Relaxed structures from a DFT study of the gas-phase oxidative addition Ru(cymene) + HI → RuH(cymene)I; cymene: p-cymene

They can include metastable forms and fragments. Learned potentials proposed many of the starting structures.

A free molecule (10 C, 15 H, 1 I and 1 Ru atoms, singlet), relaxed in ωB97X-D3(BJ):
27
pbc="F F F"
Ru -0.38 1.447 0.424
C -2.506 1.978 -1.958
H -2.907 1.531 -2.883
H -2.088 2.965 -2.203
H -3.337 2.12 -1.253
C -1.452 1.082 -1.364
C -0.073 1.263 -1.694
H 0.218 2.074 -2.363
C 0.914 0.513 -1.016
H 1.971 0.742 -1.161
C 0.532 -0.418 -0.001
C 1.604 -1.118 0.814
H 2.495 -0.47 0.771
C 1.226 -1.297 2.286
H 0.401 -2.017 2.411
H 2.087 -1.688 2.85
H 0.916 -0.342 2.738
C 1.951 -2.459 0.15
H 2.768 -2.959 0.692
H 1.079 -3.134 0.155
H 2.266 -2.322 -0.896
C -0.86 -0.75 0.157
H -1.16 -1.473 0.916
C -1.833 -0.014 -0.512
H -2.888 -0.16 -0.271
H 0.519 2.766 0.562
I -1.465 2.139 2.647

The reactants' complex (10 C, 15 H, 1 I and 1 Ru atoms, triplet), relaxed in ωB97X-D3(BJ):
27
pbc="F F F"
Ru -1.624 0.054 0.413
C -2.624 -0.781 -2.717
H -3.288 -1.594 -2.39
H -3.235 0.124 -2.858
H -2.201 -1.06 -3.697
C -1.528 -0.541 -1.71
C -1.005 -1.613 -0.926
H -1.427 -2.615 -1.032
C 0.048 -1.383 -0.001
H 0.417 -2.211 0.609
C 0.609 -0.084 0.18
C 1.746 0.117 1.167
H 1.675 -0.71 1.895
C 1.645 1.429 1.949
H 2.418 1.47 2.733
H 1.798 2.303 1.295
H 0.657 1.532 2.424
C 3.098 -0.001 0.449
H 3.185 -0.965 -0.077
H 3.934 0.081 1.162
H 3.208 0.801 -0.3
C 0.103 0.984 -0.616
H 0.51 1.99 -0.508
C -0.951 0.755 -1.548
H -1.341 1.592 -2.133
I -2.229 -0.236 2.942
H -3.597 0.564 3.293
